Relaxed crystal structures

LaW2Os2B4 (P-4), relaxed in PBE:
{"group": "P-4", "cell": {"a": 7.641, "c": 4.173}, "sites": [["La", "1b", 0, 0, 0.5], ["La", "1c", 0.5, 0.5, 0], ["W", "4h", 0.6362, 0.8838, 0.8776], ["Os", "4h", 0.8515, 0.6083, 0.6285], ["B", "4h", 0.6655, 0.7767, 0.381], ["B", "4h", 0.829, 0.697, 0.1249]]}

LaOs4B4 (F-43m), relaxed in PBE:
{"group": "F-43m", "cell": {"a": 7.725}, "sites": [["La", "4a", 0, 0, 0], ["Os", "16e", 0.6244, 0.6244, 0.6244], ["B", "16e", 0.3442, 0.3442, 0.3442]]}

ScOs4B4 (F-43m), no spin, relaxed in PBE:
{"group": "F-43m", "cell": {"a": 7.572}, "sites": [["Sc", "4a", 0, 0, 0], ["Os", "16e", 0.6253, 0.6253, 0.6253], ["B", "16e", 0.3424, 0.3424, 0.3424]]}
